Relaxed structures from a DFT study of Cl on O's site next to interstitial F in ZrO2 (P21/c); on the O site with 3 Zr at 2.05 to 2.16 Å

They can include metastable forms, forms that only their symmetry keeps from distorting, and reference structures, such as a clean host or a free molecule. Many lattices were held, and may come from another functional. Learned potentials proposed many of the starting structures, and made any amorphous part.

A supercell with the defect (1 Cl, 1 F, 95 O and 48 Zr atoms, charge +2), relaxed in r2SCAN:
145
Lattice="-4.2917 -10.4497 -5.2508 4.2917 -10.4497 5.2508 -11.1685 5.2249 5.2802" pbc="T T T"
Zr -3.383 -10.216 -3.753
O -4.981 -9.099 -2.762
O -4.643 -11.783 -2.546
O -4.45 -6.539 -2.499
O -7.781 -9.615 -1.925
O -2.582 -4.249 -1.86
O -2.606 -14.762 -1.843
O -2.648 -9.568 -1.835
Zr -6.077 -5.467 -1.509
Zr -6.053 -10.662 -1.422
Zr -3.816 -13.29 -1.094
Zr -8.973 -8.072 -1.078
Zr -3.813 -8.057 -1.099
O -2.137 -12.15 -0.782
O -7.262 -6.974 -0.789
O -12.412 -6.936 -0.776
O -2.119 -6.923 -0.794
O -2.107 -17.341 -0.737
O -7.314 -12.05 -0.626
O -0.158 -19.542 -0.163
O -5.388 -14.401 -0.113
O -0.234 -14.376 -0.117
O -10.548 -9.187 -0.083
O -5.391 -9.201 -0.109
O -0.26 -9.174 -0.118
O -10.558 -3.969 -0.096
O -5.407 -3.987 -0.105
O -0.246 -3.934 -0.111
O -4.902 -11.728 0.134
O -10.061 -6.529 0.126
O -4.929 -6.522 0.129
O -3.004 -3.611 0.729
O -3.04 -13.976 0.787
O -8.168 -8.806 0.761
O -3.052 -8.74 0.791
O -8.225 -3.552 0.775
O -13.337 -3.506 0.834
Zr -1.196 -17.969 1.12
Zr -1.335 -12.839 1.108
Zr -11.649 -7.628 1.127
Zr -6.497 -7.627 1.126
Zr -1.349 -7.614 1.098
Zr -1.283 -2.527 1.088
Zr -11.631 -2.386 1.139
Zr -6.572 -2.443 1.136
Zr -6.481 -12.832 1.152
Zr -4.238 -15.465 1.529
Zr 0.941 -15.401 1.522
Zr -4.229 -10.233 1.549
Zr 0.893 -10.207 1.508
Zr -9.426 -5.028 1.538
Zr -4.255 -5.024 1.533
Zr 0.937 -5.027 1.515
Zr -9.402 -10.25 1.556
Zr -4.546 0.124 1.665
O -2.531 -16.614 1.849
O -7.708 -6.154 1.844
O -7.72 -11.395 1.925
O -2.526 -11.351 1.857
O -12.881 -6.15 1.863
O -2.546 -6.144 1.861
O -7.706 -0.894 1.857
F -2.891 -1.504 2.207
O -5.808 -14.351 2.524
O -0.674 -14.33 2.52
O -10.974 -9.115 2.53
O -5.807 -9.11 2.522
O -0.67 -9.103 2.528
O -10.99 -3.897 2.536
O -5.801 -3.878 2.515
O -0.646 -3.915 2.509
O -5.909 1.35 2.557
O -5.332 -17.039 2.747
O -0.191 -6.56 2.738
O -10.514 -11.799 2.78
O -5.344 -11.788 2.758
O -0.183 -11.774 2.793
O -10.523 -6.565 2.759
O -5.353 -6.562 2.759
O -10.507 -1.337 2.762
O -5.451 -1.329 2.826
O 1.797 -9.306 3.21
O -8.605 -14.769 3.424
O -3.475 -14.79 3.419
O -8.616 -9.516 3.427
O -3.464 -9.544 3.438
O -8.61 -4.291 3.374
O -3.454 -4.29 3.416
O -8.675 0.902 3.448
Zr -6.904 -15.902 3.745
Zr -6.924 -5.432 3.735
Zr -1.776 -5.437 3.741
Zr -12.074 -0.219 3.744
Zr -12.062 -10.654 3.764
Zr -6.913 -10.657 3.757
Zr -1.779 -10.685 3.759
Zr -12.095 -5.449 3.756
Zr -7.016 -0.221 3.822
Zr -4.695 -13.294 4.149
Zr 0.47 -7.99 4.086
Zr -9.767 -13.258 4.151
Zr 0.407 -13.327 4.159
Zr -4.683 -8.053 4.16
Zr -9.832 -8.043 4.163
Zr -9.856 -2.858 4.152
Zr -4.656 -2.824 4.186
Zr -9.833 2.422 4.163
O -2.985 -12.183 4.462
O -8.103 -12.135 4.518
O 2.138 -12.121 4.544
O -8.141 -6.888 4.496
O -2.966 -6.928 4.475
O -8.176 -1.703 4.507
O -6.223 -3.948 5.13
O -6.251 -9.163 5.154
O -1.039 -9.201 5.186
O -0.699 -11.791 5.445
O -10.88 -11.663 5.397
O -5.763 -11.721 5.388
O -10.951 -6.49 5.397
O -5.772 -6.494 5.377
O -0.606 -6.51 5.365
O -10.943 -1.266 5.393
O -5.82 -1.287 5.422
O -10.954 3.966 5.371
Cl 1.802 -10.357 5.538
O -9.041 -8.726 6.039
O -9.024 -3.597 5.956
O -3.877 -3.532 6.043
O -3.901 -8.739 6.056
O 1.322 -8.736 6.099
O -9.066 1.703 6.056
Zr -7.345 -7.605 6.367
Zr -2.208 -7.601 6.354
Zr -7.368 -2.416 6.374
Zr -5.122 -10.222 6.784
Zr -5.072 -5.009 6.756
O -8.549 -11.336 7.123
O -3.379 -6.126 7.096
O -8.567 -0.939 7.132
O -8.582 -6.159 7.165
O -6.638 -3.899 7.741
O -6.691 -9.087 7.784
O -6.19 -6.543 7.995
Zr -7.701 -5.351 8.896
